Relaxed structures from a DFT study of an adlayer of C6H6 on Mo(111)

They can include metastable forms and reference structures, such as a clean host or a free molecule. Learned potentials proposed many of the starting structures, and made any amorphous part.

A slab (C12H12Mo84), relaxed in rev-vdW-DF2 with the first 42 atoms held:
108
Lattice="11.7814 0 0 -5.8907 10.203 0 0 0 27.5" pbc="T T F"
Mo 9.257 0.486 6
Mo 1.683 1.943 6
Mo 5.891 3.401 6
Mo -1.683 4.859 6
Mo 2.525 6.316 6
Mo 6.732 7.774 6
Mo -0.841 9.231 6
Mo 6.732 0.972 6.909
Mo -0.841 2.429 6.909
Mo 3.366 3.887 6.909
Mo 7.574 5.344 6.909
Mo 0 6.802 6.909
Mo 4.208 8.26 6.909
Mo -3.366 9.717 6.909
Mo 0 0 7.818
Mo 4.208 1.458 7.818
Mo 8.415 2.915 7.818
Mo 0.842 4.373 7.818
Mo 5.049 5.83 7.818
Mo -2.525 7.288 7.818
Mo 1.683 8.745 7.818
Mo 9.257 0.486 8.727
Mo 1.683 1.943 8.727
Mo 5.891 3.401 8.727
Mo -1.683 4.859 8.727
Mo 2.525 6.316 8.727
Mo 6.732 7.774 8.727
Mo -0.841 9.231 8.727
Mo 6.732 0.972 9.636
Mo -0.841 2.429 9.636
Mo 3.366 3.887 9.636
Mo 7.574 5.344 9.636
Mo 0 6.802 9.636
Mo 4.208 8.26 9.636
Mo -3.366 9.717 9.636
Mo 0 0 10.545
Mo 4.208 1.458 10.545
Mo 8.415 2.915 10.545
Mo 0.842 4.373 10.545
Mo 5.049 5.83 10.545
Mo -2.525 7.288 10.545
Mo 1.683 8.745 10.545
Mo 9.257 0.486 11.466
Mo 1.682 1.944 11.47
Mo 5.886 3.396 11.463
Mo -1.686 4.863 11.458
Mo 2.527 6.313 11.467
Mo 6.73 7.779 11.469
Mo -0.844 9.231 11.463
Mo 4.2 8.247 12.346
Mo 6.727 0.959 12.38
Mo -0.84 2.429 12.394
Mo 3.369 3.889 12.387
Mo 7.565 5.342 12.396
Mo 0.006 6.801 12.4
Mo -3.37 9.722 12.386
Mo 11.747 0.002 13.314
Mo 4.21 1.451 13.307
Mo 8.396 2.921 13.271
Mo 0.834 4.373 13.276
Mo 5.067 5.831 13.284
Mo -2.522 7.289 13.279
Mo 1.679 8.725 13.281
Mo 9.22 0.487 14.173
Mo 1.669 1.951 14.242
Mo 5.885 3.422 14.238
Mo -1.699 4.86 14.153
Mo 2.527 6.312 14.219
Mo 6.731 7.765 14.194
Mo -0.817 9.199 14.234
Mo 6.72 0.916 15.022
Mo 3.385 3.89 15.021
Mo -3.391 9.742 15.008
Mo -0.867 2.447 15.115
Mo 7.564 5.355 15.142
Mo 0 6.803 15.138
Mo 4.181 8.218 15.071
Mo 4.202 1.438 15.747
Mo 8.369 2.89 15.746
Mo 0.004 0.045 15.764
Mo 0.837 4.369 15.753
Mo -2.542 7.31 15.756
Mo 4.946 5.844 15.892
Mo 1.762 8.78 15.912
C 3.853 8.903 17.311
C 4.823 7.773 17.37
H 4.293 9.918 17.442
C 9.737 3.409 17.514
C -0.652 3.86 17.5
C 8.653 4.38 17.506
C -0.358 5.279 17.505
C -2.83 5.817 17.508
C -1.443 6.264 17.504
H 5.871 8.066 17.524
C 4.402 6.517 17.978
C 2.562 8.765 17.984
H 9.553 2.488 18.086
H 0.049 3.22 18.052
H 7.753 4.094 18.066
H 0.536 5.574 18.064
H -3.527 6.431 18.095
H -1.235 7.18 18.076
C 3.052 6.383 18.414
C 2.171 7.461 18.424
H 2.099 9.65 18.436
H 5.164 5.886 18.463
H 2.744 5.432 18.857
H 1.203 7.356 18.918

A slab (C18H18Mo84), relaxed in rev-vdW-DF2 with the first 42 atoms held:
120
Lattice="11.7814 0 0 -5.8907 10.203 0 0 0 27.5" pbc="T T F"
Mo 9.257 0.486 6
Mo 1.683 1.943 6
Mo 5.891 3.401 6
Mo -1.683 4.859 6
Mo 2.525 6.316 6
Mo 6.732 7.774 6
Mo -0.841 9.231 6
Mo 6.732 0.972 6.909
Mo -0.841 2.429 6.909
Mo 3.366 3.887 6.909
Mo 7.574 5.344 6.909
Mo 0 6.802 6.909
Mo 4.208 8.26 6.909
Mo -3.366 9.717 6.909
Mo 0 0 7.818
Mo 4.208 1.458 7.818
Mo 8.415 2.915 7.818
Mo 0.842 4.373 7.818
Mo 5.049 5.83 7.818
Mo -2.525 7.288 7.818
Mo 1.683 8.745 7.818
Mo 9.257 0.486 8.727
Mo 1.683 1.943 8.727
Mo 5.891 3.401 8.727
Mo -1.683 4.859 8.727
Mo 2.525 6.316 8.727
Mo 6.732 7.774 8.727
Mo -0.841 9.231 8.727
Mo 6.732 0.972 9.636
Mo -0.841 2.429 9.636
Mo 3.366 3.887 9.636
Mo 7.574 5.344 9.636
Mo 0 6.802 9.636
Mo 4.208 8.26 9.636
Mo -3.366 9.717 9.636
Mo 0 0 10.545
Mo 4.208 1.458 10.545
Mo 8.415 2.915 10.545
Mo 0.842 4.373 10.545
Mo 5.049 5.83 10.545
Mo -2.525 7.288 10.545
Mo 1.683 8.745 10.545
Mo 9.253 0.485 11.471
Mo 1.685 1.941 11.454
Mo 5.897 3.397 11.473
Mo -1.683 4.861 11.473
Mo 2.521 6.322 11.463
Mo 6.725 7.766 11.469
Mo -0.836 9.226 11.471
Mo 6.741 0.973 12.393
Mo -0.844 2.422 12.392
Mo 3.367 3.888 12.389
Mo 7.586 5.338 12.371
Mo -0.012 6.806 12.385
Mo 4.202 8.249 12.385
Mo -3.358 9.705 12.391
Mo 4.212 1.443 13.268
Mo 8.429 2.935 13.315
Mo 0.837 4.377 13.263
Mo 5.043 5.812 13.311
Mo -2.545 7.278 13.306
Mo 1.676 8.751 13.321
Mo 5.886 10.196 13.27
Mo 1.689 1.934 14.136
Mo 9.25 0.472 14.203
Mo 5.88 3.401 14.182
Mo -1.68 4.845 14.184
Mo 2.483 6.345 14.194
Mo 6.737 7.764 14.171
Mo -0.827 9.223 14.213
Mo 6.758 1 15.027
Mo -0.026 6.809 15.032
Mo 4.19 8.225 15.024
Mo -0.807 2.409 15.117
Mo 3.345 3.882 15.109
Mo 7.529 5.351 15.133
Mo -3.366 9.704 15.114
Mo 4.192 1.449 15.736
Mo 0.849 4.363 15.737
Mo 5.891 10.177 15.736
Mo 8.467 2.929 15.833
Mo 4.93 5.853 15.793
Mo -2.472 7.257 15.855
Mo 1.669 8.764 16.042
C 6.791 5.479 17.246
C 7.682 6.621 17.45
C 1.395 0.484 17.508
C 2.782 0.967 17.515
C 0.294 1.438 17.498
C 3.058 2.393 17.519
C 0.575 2.88 17.493
C 1.948 3.356 17.513
C 7.387 4.153 17.453
H 7.191 7.595 17.53
H 6.662 3.336 17.592
H 5.754 5.607 17.701
H 6.277 0.758 17.938
H 8.789 0.786 17.866
H -0.831 8.768 17.894
C 0.259 8.78 17.933
C 3.091 8.825 17.942
C 0.943 10.02 17.913
C 2.363 10.038 17.915
H -0.154 3.487 18.046
C -2.795 6.453 18.041
H 0.445 6.61 18.009
H 2.964 6.65 17.964
C 0.984 7.559 17.966
C 2.399 7.585 17.968
H 4.183 8.834 17.973
H 3.477 0.348 18.102
H -0.589 1.151 18.087
H 3.937 2.713 18.098
C 8.691 4.021 18.069
H 2.13 4.265 18.104
H -4.663 9.779 18.107
C -2.314 5.154 18.335
H 8.978 3.071 18.536
H -2.33 7.308 18.55
H -1.363 5.051 18.863

A slab (C18H18Mo84), relaxed in rev-vdW-DF2 with the first 42 atoms held:
120
Lattice="11.7814 0 0 -5.8907 10.203 0 0 0 27.5" pbc="T T F"
Mo 9.257 0.486 6
Mo 1.683 1.943 6
Mo 5.891 3.401 6
Mo -1.683 4.859 6
Mo 2.525 6.316 6
Mo 6.732 7.774 6
Mo -0.841 9.231 6
Mo 6.732 0.972 6.909
Mo -0.841 2.429 6.909
Mo 3.366 3.887 6.909
Mo 7.574 5.344 6.909
Mo 0 6.802 6.909
Mo 4.208 8.26 6.909
Mo -3.366 9.717 6.909
Mo 0 0 7.818
Mo 4.208 1.458 7.818
Mo 8.415 2.915 7.818
Mo 0.842 4.373 7.818
Mo 5.049 5.83 7.818
Mo -2.525 7.288 7.818
Mo 1.683 8.745 7.818
Mo 9.257 0.486 8.727
Mo 1.683 1.943 8.727
Mo 5.891 3.401 8.727
Mo -1.683 4.859 8.727
Mo 2.525 6.316 8.727
Mo 6.732 7.774 8.727
Mo -0.841 9.231 8.727
Mo 6.732 0.972 9.636
Mo -0.841 2.429 9.636
Mo 3.366 3.887 9.636
Mo 7.574 5.344 9.636
Mo 0 6.802 9.636
Mo 4.208 8.26 9.636
Mo -3.366 9.717 9.636
Mo 0 0 10.545
Mo 4.208 1.458 10.545
Mo 8.415 2.915 10.545
Mo 0.842 4.373 10.545
Mo 5.049 5.83 10.545
Mo -2.525 7.288 10.545
Mo 1.683 8.745 10.545
Mo 9.254 0.488 11.463
Mo 1.687 1.941 11.477
Mo 5.883 3.39 11.47
Mo -1.684 4.863 11.458
Mo 2.527 6.307 11.463
Mo 6.733 7.782 11.466
Mo -0.845 9.237 11.471
Mo 4.201 8.245 12.337
Mo 6.727 0.963 12.386
Mo -0.833 2.431 12.389
Mo 3.37 3.884 12.393
Mo 7.562 5.336 12.393
Mo 0.004 6.804 12.397
Mo -3.364 9.723 12.398
Mo 11.758 0.002 13.313
Mo 4.209 1.45 13.336
Mo 8.395 2.918 13.265
Mo 0.843 4.369 13.272
Mo 5.059 5.822 13.28
Mo -2.523 7.294 13.271
Mo 1.682 8.731 13.272
Mo 9.237 0.488 14.14
Mo -1.699 4.861 14.141
Mo 1.706 1.943 14.223
Mo 5.865 3.393 14.218
Mo 2.514 6.32 14.189
Mo 6.726 7.747 14.163
Mo -0.82 9.225 14.218
Mo 6.753 0.911 15.043
Mo -3.405 9.725 15.031
Mo -0.844 2.439 15.105
Mo 3.382 3.901 15.053
Mo 7.553 5.343 15.134
Mo -0.005 6.814 15.126
Mo 4.184 8.219 15.055
Mo 8.404 2.899 15.73
Mo 0.816 4.391 15.738
Mo -2.551 7.28 15.738
Mo 11.755 0.03 15.755
Mo 4.941 5.871 15.878
Mo 1.795 8.772 15.907
Mo 4.212 1.433 16.035
C 4.842 7.789 17.347
C 3.912 8.952 17.27
H 4.388 9.956 17.417
C 9.75 3.412 17.518
C -0.644 3.881 17.509
C 8.653 4.37 17.504
C -0.364 5.302 17.509
C -2.847 5.814 17.505
C -1.463 6.277 17.504
H 5.898 8.051 17.51
C 3.566 0.144 17.917
C 4.981 0.215 17.914
H 1.706 1.281 17.911
C 2.797 1.338 17.93
C 5.632 1.477 17.928
C 3.442 2.599 17.942
C 4.862 2.667 17.942
H 5.359 3.636 17.92
C 2.611 8.882 17.945
H -2.834 9.38 17.941
H -0.321 9.5 17.873
H 6.724 1.524 17.96
H 2.858 3.52 17.972
C 4.376 6.55 17.965
H 9.578 2.493 18.097
H 0.059 3.252 18.073
H 7.767 4.08 18.087
H 0.525 5.613 18.067
H -3.549 6.414 18.103
H -1.266 7.181 18.1
C 3.014 6.478 18.39
C 2.166 7.581 18.373
H 5.112 5.935 18.507
H 2.226 9.776 18.45
H 2.665 5.554 18.858
H 1.19 7.503 18.86

A slab (C18H18Mo84), relaxed in rev-vdW-DF2 with the first 42 atoms held:
120
Lattice="11.7814 0 0 -5.8907 10.203 0 0 0 27.5" pbc="T T F"
Mo 9.257 0.486 6
Mo 1.683 1.943 6
Mo 5.891 3.401 6
Mo -1.683 4.859 6
Mo 2.525 6.316 6
Mo 6.732 7.774 6
Mo -0.841 9.231 6
Mo 6.732 0.972 6.909
Mo -0.841 2.429 6.909
Mo 3.366 3.887 6.909
Mo 7.574 5.344 6.909
Mo 0 6.802 6.909
Mo 4.208 8.26 6.909
Mo -3.366 9.717 6.909
Mo 0 0 7.818
Mo 4.208 1.458 7.818
Mo 8.415 2.915 7.818
Mo 0.842 4.373 7.818
Mo 5.049 5.83 7.818
Mo -2.525 7.288 7.818
Mo 1.683 8.745 7.818
Mo 9.257 0.486 8.727
Mo 1.683 1.943 8.727
Mo 5.891 3.401 8.727
Mo -1.683 4.859 8.727
Mo 2.525 6.316 8.727
Mo 6.732 7.774 8.727
Mo -0.841 9.231 8.727
Mo 6.732 0.972 9.636
Mo -0.841 2.429 9.636
Mo 3.366 3.887 9.636
Mo 7.574 5.344 9.636
Mo 0 6.802 9.636
Mo 4.208 8.26 9.636
Mo -3.366 9.717 9.636
Mo 0 0 10.545
Mo 4.208 1.458 10.545
Mo 8.415 2.915 10.545
Mo 0.842 4.373 10.545
Mo 5.049 5.83 10.545
Mo -2.525 7.288 10.545
Mo 1.683 8.745 10.545
Mo 9.259 0.478 11.475
Mo 1.677 1.943 11.47
Mo 5.897 3.397 11.455
Mo -1.675 4.853 11.47
Mo 2.525 6.318 11.471
Mo 6.729 7.781 11.466
Mo -0.846 9.226 11.472
Mo 6.74 0.958 12.395
Mo -0.835 2.425 12.395
Mo 3.369 3.881 12.389
Mo 7.577 5.346 12.39
Mo 0.008 6.801 12.363
Mo 4.197 8.264 12.391
Mo -3.369 9.709 12.386
Mo 4.204 1.456 13.271
Mo 8.423 2.896 13.271
Mo 0.852 4.389 13.312
Mo 5.047 5.835 13.264
Mo -2.529 7.269 13.306
Mo 1.662 8.737 13.308
Mo 5.878 10.202 13.326
Mo 5.899 3.395 14.139
Mo 9.257 0.457 14.228
Mo 1.674 1.926 14.2
Mo -1.689 4.86 14.193
Mo 2.524 6.327 14.174
Mo 6.696 7.795 14.19
Mo -0.82 9.24 14.174
Mo -0.814 2.443 15.032
Mo 4.187 8.26 15.049
Mo -3.37 9.688 15.015
Mo 6.729 0.979 15.14
Mo 3.374 3.878 15.097
Mo 7.547 5.339 15.108
Mo -0.046 6.819 15.123
Mo 4.199 1.476 15.742
Mo 8.427 2.917 15.734
Mo 5.054 5.808 15.742
Mo 0.858 4.398 15.786
Mo -2.606 7.3 15.768
Mo 1.7 8.741 15.908
Mo 0.017 0.009 16.04
C -0.746 7.094 17.268
C 5.624 1.956 17.505
C 7.019 2.421 17.507
C 4.538 2.927 17.522
C 7.313 3.847 17.516
C 4.841 4.364 17.536
C 6.216 4.822 17.524
C 0.126 5.909 17.457
C -0.158 8.385 17.621
H -0.396 4.965 17.715
H -1.78 6.932 17.701
H -0.831 9.241 17.678
C 1.484 0.206 17.896
H 2.569 0.339 17.907
C 0.621 1.329 17.916
H 1.042 2.338 17.886
C 1.468 6.086 17.877
H -4.285 8.229 17.907
C -4.95 9.097 17.921
C 10.996 1.147 17.957
H 10.34 2.019 18.003
C 2.039 7.373 18.047
H 5.014 7.903 17.99
C 5.429 8.911 17.952
H 3.485 9.902 17.981
C 4.565 10.04 17.97
H 5.452 1.049 18.101
H 7.708 1.792 18.088
H 3.658 2.646 18.117
H 8.199 4.153 18.091
H 4.144 4.979 18.122
H 2.06 5.203 18.145
H 6.423 5.738 18.093
C 1.156 8.511 18.096
H 3.035 7.453 18.48
H 1.466 9.444 18.579

A slab (C18H18Mo84), relaxed in rev-vdW-DF2 with the first 42 atoms held:
120
Lattice="11.7814 0 0 -5.8907 10.203 0 0 0 27.5" pbc="T T F"
Mo 9.257 0.486 6
Mo 1.683 1.943 6
Mo 5.891 3.401 6
Mo -1.683 4.859 6
Mo 2.525 6.316 6
Mo 6.732 7.774 6
Mo -0.841 9.231 6
Mo 6.732 0.972 6.909
Mo -0.841 2.429 6.909
Mo 3.366 3.887 6.909
Mo 7.574 5.344 6.909
Mo 0 6.802 6.909
Mo 4.208 8.26 6.909
Mo -3.366 9.717 6.909
Mo 0 0 7.818
Mo 4.208 1.458 7.818
Mo 8.415 2.915 7.818
Mo 0.842 4.373 7.818
Mo 5.049 5.83 7.818
Mo -2.525 7.288 7.818
Mo 1.683 8.745 7.818
Mo 9.257 0.486 8.727
Mo 1.683 1.943 8.727
Mo 5.891 3.401 8.727
Mo -1.683 4.859 8.727
Mo 2.525 6.316 8.727
Mo 6.732 7.774 8.727
Mo -0.841 9.231 8.727
Mo 6.732 0.972 9.636
Mo -0.841 2.429 9.636
Mo 3.366 3.887 9.636
Mo 7.574 5.344 9.636
Mo 0 6.802 9.636
Mo 4.208 8.26 9.636
Mo -3.366 9.717 9.636
Mo 0 0 10.545
Mo 4.208 1.458 10.545
Mo 8.415 2.915 10.545
Mo 0.842 4.373 10.545
Mo 5.049 5.83 10.545
Mo -2.525 7.288 10.545
Mo 1.683 8.745 10.545
Mo 9.262 0.481 11.473
Mo 1.683 1.946 11.473
Mo 5.887 3.407 11.463
Mo -1.69 4.851 11.469
Mo 2.53 6.31 11.472
Mo 6.728 7.773 11.471
Mo -0.84 9.229 11.454
Mo 6.733 0.972 12.389
Mo -0.829 2.422 12.371
Mo 3.354 3.89 12.385
Mo 7.568 5.333 12.385
Mo 0.008 6.789 12.391
Mo 4.217 8.26 12.393
Mo -3.369 9.709 12.392
Mo 0.013 0.019 13.314
Mo 4.203 1.461 13.263
Mo 8.409 2.897 13.311
Mo 0.822 4.362 13.307
Mo 5.042 5.835 13.322
Mo -2.53 7.28 13.27
Mo 1.687 8.73 13.267
Mo -0.836 9.221 14.136
Mo 9.246 0.485 14.18
Mo 1.687 1.927 14.184
Mo 5.849 3.428 14.194
Mo -1.679 4.848 14.172
Mo 2.54 6.307 14.213
Mo 6.725 7.76 14.205
Mo 3.34 3.892 15.032
Mo 7.556 5.309 15.025
Mo 4.232 8.287 15.028
Mo 6.712 0.965 15.109
Mo -0.885 2.433 15.132
Mo 0 6.787 15.113
Mo -3.332 9.695 15.117
Mo 4.215 1.445 15.738
Mo -2.523 7.26 15.736
Mo 1.668 8.736 15.736
Mo 0.053 0.012 15.837
Mo 8.295 2.938 15.793
Mo 0.894 4.336 15.853
Mo 5.034 5.845 16.043
C 10.153 2.554 17.245
C -0.716 3.68 17.443
C 5.316 0.438 17.513
C 10.721 1.218 17.455
H -1.191 4.662 17.531
C -1.125 7.768 17.509
C 0.262 8.253 17.516
C -2.226 8.721 17.499
C 0.536 9.68 17.519
C -1.947 10.163 17.492
H 9.982 0.415 17.59
H 9.118 2.705 17.7
H 2.53 5.917 17.888
C 3.62 5.896 17.932
C 6.452 5.856 17.946
C 4.342 7.116 17.916
C 5.761 7.091 17.92
H 6.325 8.024 17.869
H 3.813 8.073 17.942
H 3.215 0.566 18.045
C 0.587 3.487 18.037
H 3.741 3.722 18.002
H 6.26 3.686 17.957
C 5.724 4.638 17.967
C 4.308 4.654 17.962
H 7.544 5.832 17.979
C 0.243 1.06 18.069
H 5.496 1.346 18.105
H -1.291 6.859 18.106
H 0.957 7.635 18.103
H -3.108 8.433 18.088
H 1.415 10 18.098
C 1.039 2.182 18.336
H 0.505 0.109 18.547
H 1.071 4.333 18.543
H 1.986 2.061 18.867

A slab (C24H24Mo84), relaxed in rev-vdW-DF2 with the first 42 atoms held:
132
Lattice="11.7814 0 0 -5.8907 10.203 0 0 0 27.5" pbc="T T F"
Mo 9.257 0.486 6
Mo 1.683 1.943 6
Mo 5.891 3.401 6
Mo -1.683 4.859 6
Mo 2.525 6.316 6
Mo 6.732 7.774 6
Mo -0.841 9.231 6
Mo 6.732 0.972 6.909
Mo -0.841 2.429 6.909
Mo 3.366 3.887 6.909
Mo 7.574 5.344 6.909
Mo 0 6.802 6.909
Mo 4.208 8.26 6.909
Mo -3.366 9.717 6.909
Mo 0 0 7.818
Mo 4.208 1.458 7.818
Mo 8.415 2.915 7.818
Mo 0.842 4.373 7.818
Mo 5.049 5.83 7.818
Mo -2.525 7.288 7.818
Mo 1.683 8.745 7.818
Mo 9.257 0.486 8.727
Mo 1.683 1.943 8.727
Mo 5.891 3.401 8.727
Mo -1.683 4.859 8.727
Mo 2.525 6.316 8.727
Mo 6.732 7.774 8.727
Mo -0.841 9.231 8.727
Mo 6.732 0.972 9.636
Mo -0.841 2.429 9.636
Mo 3.366 3.887 9.636
Mo 7.574 5.344 9.636
Mo 0 6.802 9.636
Mo 4.208 8.26 9.636
Mo -3.366 9.717 9.636
Mo 0 0 10.545
Mo 4.208 1.458 10.545
Mo 8.415 2.915 10.545
Mo 0.842 4.373 10.545
Mo 5.049 5.83 10.545
Mo -2.525 7.288 10.545
Mo 1.683 8.745 10.545
Mo 9.254 0.472 11.47
Mo 1.682 1.943 11.456
Mo 5.895 3.401 11.472
Mo -1.69 4.86 11.472
Mo 2.513 6.32 11.472
Mo 6.732 7.768 11.471
Mo -0.832 9.236 11.472
Mo 6.735 0.968 12.357
Mo -0.845 2.422 12.381
Mo 3.365 3.885 12.382
Mo 7.573 5.34 12.376
Mo -0.007 6.801 12.359
Mo 4.207 8.247 12.357
Mo -3.365 9.708 12.383
Mo 4.225 1.459 13.273
Mo 8.412 2.873 13.289
Mo 0.823 4.388 13.272
Mo 5.014 5.841 13.29
Mo -2.502 7.301 13.291
Mo 1.678 8.741 13.329
Mo 5.877 10.177 13.271
Mo 1.674 1.938 14.124
Mo 9.271 0.502 14.174
Mo 5.901 3.442 14.169
Mo -1.743 4.843 14.175
Mo 2.528 6.277 14.182
Mo 6.757 7.724 14.174
Mo -0.881 9.235 14.179
Mo 7.566 5.337 15.037
Mo -0.773 2.432 15.141
Mo 3.327 3.807 15.142
Mo -3.427 9.768 15.14
Mo 6.747 0.937 15.161
Mo 0 6.832 15.162
Mo 4.164 8.242 15.157
Mo 4.205 1.462 15.762
Mo 0.813 4.377 15.756
Mo 1.671 8.743 15.817
Mo 5.881 10.18 15.761
Mo 8.493 2.99 15.906
Mo 5.068 5.704 15.913
Mo -2.66 7.317 15.908
C 7.257 0.511 17.328
C 6.151 1.513 17.294
C -0.19 6.036 17.303
C 0.119 7.496 17.327
C 3.527 8.016 17.318
C 4.946 8.476 17.299
H 2.34 6.184 17.44
H 9.434 0.39 17.478
C 1.402 0.5 17.504
C 2.782 0.995 17.497
C 8.594 1.073 17.547
C 0.296 1.45 17.49
C 3.053 2.427 17.505
C 0.557 2.894 17.499
C 1.934 3.375 17.487
H 5.73 3.64 17.521
H -1.82 4.606 17.534
C 3.349 6.574 17.525
C -1.036 8.371 17.542
H -0.869 9.441 17.467
C 6.529 2.898 17.579
C -1.578 5.669 17.588
C 5.956 7.46 17.598
H 6.997 7.782 17.55
H 5.253 1.174 17.844
H 5.095 9.425 17.845
H 0.551 5.435 17.861
H 1.007 7.739 17.94
H 2.874 8.662 17.936
H 1.129 9.827 17.944
H 3.445 0.405 18.141
H -0.547 1.172 18.134
C 8.832 2.338 18.106
C 7.762 3.278 18.117
H 2.112 4.247 18.129
C 4.319 5.739 18.103
C 5.666 6.201 18.131
C -2.526 6.548 18.12
C -2.251 7.945 18.101
H 3.875 2.738 18.163
H -0.121 3.453 18.157
H -4.634 9.835 18.16
H 9.8 2.59 18.54
H 7.91 4.269 18.537
H 4.05 4.777 18.54
H -3.457 6.18 18.544
H -2.952 8.66 18.533
H 6.448 5.58 18.561

A slab (C24H24Mo84), relaxed in rev-vdW-DF2 with the first 42 atoms held:
132
Lattice="11.7814 0 0 -5.8907 10.203 0 0 0 27.5" pbc="T T F"
Mo 9.257 0.486 6
Mo 1.683 1.943 6
Mo 5.891 3.401 6
Mo -1.683 4.859 6
Mo 2.525 6.316 6
Mo 6.732 7.774 6
Mo -0.841 9.231 6
Mo 6.732 0.972 6.909
Mo -0.841 2.429 6.909
Mo 3.366 3.887 6.909
Mo 7.574 5.344 6.909
Mo 0 6.802 6.909
Mo 4.208 8.26 6.909
Mo -3.366 9.717 6.909
Mo 0 0 7.818
Mo 4.208 1.458 7.818
Mo 8.415 2.915 7.818
Mo 0.842 4.373 7.818
Mo 5.049 5.83 7.818
Mo -2.525 7.288 7.818
Mo 1.683 8.745 7.818
Mo 9.257 0.486 8.727
Mo 1.683 1.943 8.727
Mo 5.891 3.401 8.727
Mo -1.683 4.859 8.727
Mo 2.525 6.316 8.727
Mo 6.732 7.774 8.727
Mo -0.841 9.231 8.727
Mo 6.732 0.972 9.636
Mo -0.841 2.429 9.636
Mo 3.366 3.887 9.636
Mo 7.574 5.344 9.636
Mo 0 6.802 9.636
Mo 4.208 8.26 9.636
Mo -3.366 9.717 9.636
Mo 0 0 10.545
Mo 4.208 1.458 10.545
Mo 8.415 2.915 10.545
Mo 0.842 4.373 10.545
Mo 5.049 5.83 10.545
Mo -2.525 7.288 10.545
Mo 1.683 8.745 10.545
Mo 9.244 0.49 11.465
Mo 1.685 1.938 11.468
Mo 5.894 3.403 11.474
Mo -1.686 4.852 11.471
Mo 2.523 6.315 11.455
Mo 6.737 7.773 11.471
Mo -0.843 9.231 11.478
Mo 6.723 0.971 12.362
Mo -0.846 2.414 12.369
Mo 3.38 3.876 12.389
Mo 7.579 5.345 12.363
Mo -0.001 6.803 12.384
Mo 4.208 8.257 12.384
Mo -3.366 9.717 12.382
Mo 4.23 1.466 13.302
Mo 8.38 2.921 13.323
Mo 0.843 4.362 13.259
Mo 5.071 5.832 13.277
Mo -2.53 7.252 13.292
Mo 1.669 8.757 13.28
Mo 5.868 10.185 13.293
Mo 2.529 6.311 14.129
Mo 9.24 0.46 14.2
Mo 1.716 1.926 14.201
Mo 5.858 3.405 14.193
Mo -1.674 4.886 14.165
Mo 6.764 7.79 14.172
Mo -0.894 9.202 14.19
Mo -0.884 2.398 14.978
Mo -3.411 9.735 15.037
Mo 4.202 8.236 15.124
Mo 6.745 0.984 15.156
Mo 3.323 3.94 15.161
Mo 7.601 5.322 15.196
Mo 0.074 6.798 15.151
Mo 0.817 4.332 15.721
Mo -0.047 0.085 15.832
Mo 8.45 2.895 15.81
Mo 5.065 5.861 15.755
Mo 1.709 8.749 15.778
Mo 4.067 1.465 15.906
Mo -2.449 7.391 15.913
C 6.6 0.19 17.307
C 6.894 1.644 17.307
C 6.992 5.793 17.343
H 5.896 3.582 17.448
C 2.226 4.822 17.447
C 8.127 4.819 17.354
C 1.113 5.778 17.447
C 5.742 2.512 17.542
H -1.495 4.69 17.526
C 3.611 5.309 17.466
C 3.881 6.74 17.516
C 1.389 7.221 17.496
C 2.765 7.688 17.52
H 6.549 7.915 17.501
C -2.331 5.389 17.58
C 7.36 7.19 17.576
H -0.911 8.95 17.551
C -0.673 10.013 17.607
H 7.851 1.899 17.824
H 1.491 9.803 17.823
H 1.527 2.056 17.927
H 7.933 3.902 17.94
H 6.118 5.453 17.921
H -4.772 9.837 17.948
C 4.251 0.682 18.119
C 4.519 2.082 18.092
H 2.067 3.947 18.09
H 4.269 4.704 18.099
H 0.273 5.477 18.085
C -2.104 6.675 18.096
C -3.192 7.603 18.103
H 0.702 7.779 18.144
H 2.95 8.566 18.148
H 4.702 7.028 18.185
C 0.327 0.31 18.309
C 0.599 1.688 18.368
H 3.317 0.31 18.54
H 3.815 2.794 18.524
H -1.139 6.94 18.529
H -3.07 8.601 18.522
H 4.866 8.929 18.906
C 5.04 10.005 18.886
C -0.3 2.544 19.012
H -0.069 3.607 19.107
C 10.015 0.673 19.477
C 10.296 2.043 19.548
H 9.096 0.28 19.918
H 9.594 2.719 20.042
